Relaxed structures from a DFT study of CH3CH(CH3)NH2 adsorbed on Rh(111)

They can include metastable forms and reference structures, such as a clean host or a free molecule. Learned potentials proposed many of the starting structures, and made any amorphous part.

A slab (C3H9NRh64), relaxed in rev-vdW-DF2 with the first 32 atoms held:
77
Lattice="10.7803 0 0 -5.3901 9.336 0 0 0 25" pbc="T T F"
Rh 0 1.556 6
Rh 2.695 1.556 6
Rh 5.39 1.556 6
Rh 8.085 1.556 6
Rh -1.347 3.89 6
Rh 1.347 3.89 6
Rh 4.043 3.89 6
Rh 6.738 3.89 6
Rh -2.695 6.224 6
Rh 0 6.224 6
Rh 2.695 6.224 6
Rh 5.39 6.224 6
Rh -4.043 8.558 6
Rh -1.348 8.558 6
Rh 1.348 8.558 6
Rh 4.043 8.558 6
Rh 1.347 0.778 8.2
Rh 4.043 0.778 8.2
Rh 6.738 0.778 8.2
Rh 9.433 0.778 8.2
Rh 0 3.112 8.2
Rh 2.695 3.112 8.2
Rh 5.39 3.112 8.2
Rh 8.085 3.112 8.2
Rh -1.347 5.446 8.2
Rh 1.347 5.446 8.2
Rh 4.043 5.446 8.2
Rh 6.738 5.446 8.2
Rh -2.695 7.78 8.2
Rh 0 7.78 8.2
Rh 2.695 7.78 8.2
Rh 5.39 7.78 8.2
Rh 2.693 0.006 10.362
Rh 5.385 0.017 10.388
Rh 8.077 0.006 10.362
Rh 10.774 0.005 10.364
Rh 1.347 2.337 10.364
Rh 4.047 2.332 10.388
Rh 6.721 2.332 10.388
Rh 9.423 2.338 10.365
Rh -0.005 4.672 10.364
Rh 2.69 4.669 10.361
Rh 5.385 4.668 10.361
Rh 8.079 4.669 10.361
Rh -1.351 7.011 10.366
Rh 1.34 7.011 10.367
Rh 4.037 7.006 10.365
Rh 6.732 7.006 10.365
Rh -0.009 1.563 12.532
Rh 2.665 1.563 12.527
Rh 8.098 1.562 12.527
Rh -1.355 3.897 12.533
Rh 1.336 3.898 12.533
Rh 4.026 3.915 12.523
Rh 6.735 3.911 12.52
Rh -2.705 6.226 12.533
Rh -0.009 6.223 12.531
Rh 2.688 6.227 12.53
Rh 5.382 6.23 12.533
Rh 1.352 8.548 12.529
Rh -4.056 8.561 12.529
Rh -1.367 8.551 12.525
Rh 4.04 8.561 12.53
Rh 5.384 1.553 12.67
N 5.379 1.819 14.821
H 4.562 2.43 14.949
H 6.206 2.417 14.95
H 1.238 8.629 14.881
H -1.306 8.652 14.884
H 7.543 0.521 15.801
H 3.194 0.561 15.803
C 1.237 9.246 15.805
C -1.292 9.269 15.807
C 5.37 0.758 15.881
H -1.348 8.58 16.662
H 1.28 8.554 16.659
H 5.376 1.302 16.846

A slab (C3H9NRh64), relaxed in rev-vdW-DF2 with the first 32 atoms held:
77
Lattice="10.7803 0 0 -5.3901 9.336 0 0 0 25" pbc="T T F"
Rh 0 1.556 6
Rh 2.695 1.556 6
Rh 5.39 1.556 6
Rh 8.085 1.556 6
Rh -1.347 3.89 6
Rh 1.347 3.89 6
Rh 4.043 3.89 6
Rh 6.738 3.89 6
Rh -2.695 6.224 6
Rh 0 6.224 6
Rh 2.695 6.224 6
Rh 5.39 6.224 6
Rh -4.043 8.558 6
Rh -1.348 8.558 6
Rh 1.348 8.558 6
Rh 4.043 8.558 6
Rh 1.347 0.778 8.2
Rh 4.043 0.778 8.2
Rh 6.738 0.778 8.2
Rh 9.433 0.778 8.2
Rh 0 3.112 8.2
Rh 2.695 3.112 8.2
Rh 5.39 3.112 8.2
Rh 8.085 3.112 8.2
Rh -1.347 5.446 8.2
Rh 1.347 5.446 8.2
Rh 4.043 5.446 8.2
Rh 6.738 5.446 8.2
Rh -2.695 7.78 8.2
Rh 0 7.78 8.2
Rh 2.695 7.78 8.2
Rh 5.39 7.78 8.2
Rh 2.689 0.003 10.366
Rh 5.388 0.004 10.362
Rh 8.08 0.013 10.385
Rh 10.771 0.005 10.363
Rh 1.338 2.338 10.364
Rh 4.041 2.336 10.365
Rh 6.741 2.331 10.386
Rh 9.417 2.331 10.388
Rh -0.008 4.668 10.365
Rh 2.689 4.671 10.365
Rh 5.387 4.667 10.366
Rh 8.08 4.668 10.363
Rh -1.353 7.005 10.365
Rh 1.344 7.007 10.363
Rh 4.035 7.006 10.362
Rh 6.732 7.005 10.366
Rh 0.008 1.559 12.528
Rh 2.684 1.562 12.532
Rh 5.363 1.558 12.527
Rh -1.348 3.908 12.526
Rh 1.341 3.895 12.534
Rh 4.029 3.897 12.532
Rh 6.723 3.916 12.528
Rh -2.701 6.233 12.531
Rh -0.007 6.229 12.535
Rh 2.687 6.227 12.534
Rh 5.379 6.231 12.531
Rh 1.33 8.548 12.523
Rh 4.047 8.546 12.525
Rh -4.05 8.563 12.534
Rh -1.357 8.561 12.532
Rh 8.074 1.566 12.647
N 8.08 1.432 14.788
H 8.314 0.441 14.93
H 5.994 1.54 14.951
H 6.918 3.869 14.956
H 8.89 1.975 15.113
C 6.866 1.786 15.593
C 6.86 3.274 15.889
H 5.933 3.559 16.405
H 7.717 3.557 16.523
H 1.399 9.192 16.598
C 6.805 0.928 16.851
H 5.89 1.152 17.418
H 7.67 1.122 17.506

A slab (C3H9NRh64), relaxed in rev-vdW-DF2 with the first 32 atoms held:
77
Lattice="10.7803 0 0 -5.3901 9.336 0 0 0 25" pbc="T T F"
Rh 0 1.556 6
Rh 2.695 1.556 6
Rh 5.39 1.556 6
Rh 8.085 1.556 6
Rh -1.347 3.89 6
Rh 1.347 3.89 6
Rh 4.043 3.89 6
Rh 6.738 3.89 6
Rh -2.695 6.224 6
Rh 0 6.224 6
Rh 2.695 6.224 6
Rh 5.39 6.224 6
Rh -4.043 8.558 6
Rh -1.348 8.558 6
Rh 1.348 8.558 6
Rh 4.043 8.558 6
Rh 1.347 0.778 8.2
Rh 4.043 0.778 8.2
Rh 6.738 0.778 8.2
Rh 9.433 0.778 8.2
Rh 0 3.112 8.2
Rh 2.695 3.112 8.2
Rh 5.39 3.112 8.2
Rh 8.085 3.112 8.2
Rh -1.347 5.446 8.2
Rh 1.347 5.446 8.2
Rh 4.043 5.446 8.2
Rh 6.738 5.446 8.2
Rh -2.695 7.78 8.2
Rh 0 7.78 8.2
Rh 2.695 7.78 8.2
Rh 5.39 7.78 8.2
Rh 2.691 0.005 10.363
Rh 5.383 0.005 10.365
Rh 8.079 0.003 10.365
Rh 10.774 0.003 10.366
Rh 1.345 2.338 10.363
Rh 4.037 2.349 10.385
Rh 6.729 2.339 10.364
Rh 9.426 2.337 10.365
Rh -0.003 4.672 10.361
Rh 2.696 4.667 10.385
Rh 5.373 4.666 10.388
Rh 8.075 4.672 10.365
Rh -1.353 7.005 10.365
Rh 1.343 7.002 10.364
Rh 4.037 7.002 10.364
Rh 6.73 7.002 10.364
Rh 2.674 1.548 12.523
Rh 5.389 1.543 12.528
Rh -0.01 1.56 12.534
Rh 8.081 1.557 12.531
Rh -1.354 3.896 12.53
Rh 1.319 3.892 12.525
Rh 6.749 3.896 12.527
Rh -2.701 6.232 12.532
Rh -0.01 6.229 12.533
Rh 2.68 6.245 12.529
Rh 5.385 6.243 12.525
Rh -4.05 8.562 12.534
Rh -1.357 8.561 12.533
Rh 1.339 8.56 12.532
Rh 4.034 8.564 12.534
Rh 4.041 3.892 12.65
N 3.9 3.855 14.789
H 2.926 3.554 14.926
H 6.593 4.065 14.942
H 5.032 2.105 14.99
H 3.952 4.832 15.104
C 4.814 2.998 15.611
C 6.108 3.743 15.885
H 6.818 3.096 16.418
H 5.927 4.643 16.496
H 3.183 1.998 16.65
C 4.105 2.552 16.885
H 4.758 1.887 17.468
H 3.845 3.416 17.517

A slab (C3H9NRh64), relaxed in rev-vdW-DF2 with the first 32 atoms held:
77
Lattice="10.7803 0 0 -5.3901 9.336 0 0 0 25" pbc="T T F"
Rh 0 1.556 6
Rh 2.695 1.556 6
Rh 5.39 1.556 6
Rh 8.085 1.556 6
Rh -1.347 3.89 6
Rh 1.347 3.89 6
Rh 4.043 3.89 6
Rh 6.738 3.89 6
Rh -2.695 6.224 6
Rh 0 6.224 6
Rh 2.695 6.224 6
Rh 5.39 6.224 6
Rh -4.043 8.558 6
Rh -1.348 8.558 6
Rh 1.348 8.558 6
Rh 4.043 8.558 6
Rh 1.347 0.778 8.2
Rh 4.043 0.778 8.2
Rh 6.738 0.778 8.2
Rh 9.433 0.778 8.2
Rh 0 3.112 8.2
Rh 2.695 3.112 8.2
Rh 5.39 3.112 8.2
Rh 8.085 3.112 8.2
Rh -1.347 5.446 8.2
Rh 1.347 5.446 8.2
Rh 4.043 5.446 8.2
Rh 6.738 5.446 8.2
Rh -2.695 7.78 8.2
Rh 0 7.78 8.2
Rh 2.695 7.78 8.2
Rh 5.39 7.78 8.2
Rh 2.692 0.005 10.362
Rh 5.383 0.017 10.389
Rh 8.076 0.005 10.364
Rh 10.774 0.004 10.365
Rh 1.344 2.338 10.361
Rh 4.045 2.333 10.386
Rh 6.72 2.332 10.388
Rh 9.422 2.337 10.367
Rh -0.006 4.672 10.363
Rh 2.69 4.669 10.361
Rh 5.384 4.668 10.362
Rh 8.078 4.669 10.363
Rh -1.352 7.008 10.363
Rh 1.339 7.01 10.366
Rh 4.036 7.006 10.364
Rh 6.731 7.006 10.366
Rh -0.005 1.562 12.53
Rh 2.666 1.558 12.524
Rh 8.098 1.562 12.53
Rh -1.354 3.899 12.53
Rh 1.337 3.896 12.533
Rh 4.026 3.914 12.524
Rh 6.732 3.911 12.522
Rh -2.703 6.229 12.534
Rh -0.011 6.225 12.53
Rh 2.687 6.226 12.53
Rh 5.382 6.231 12.534
Rh 1.348 8.544 12.53
Rh -4.052 8.562 12.534
Rh -1.369 8.553 12.522
Rh 4.041 8.559 12.53
Rh 5.392 1.555 12.673
N 5.163 1.701 14.821
H 7.969 1.473 14.883
H 5.079 2.719 14.947
H 1.252 8.637 14.887
H 4.216 1.319 14.95
C 7.441 1.788 15.807
H 7.389 2.887 15.806
H -0.277 8.517 15.799
C 0.728 8.967 15.807
C 6.066 1.147 15.881
H 8.056 1.466 16.66
H 1.286 8.564 16.665
H 5.602 1.432 16.846
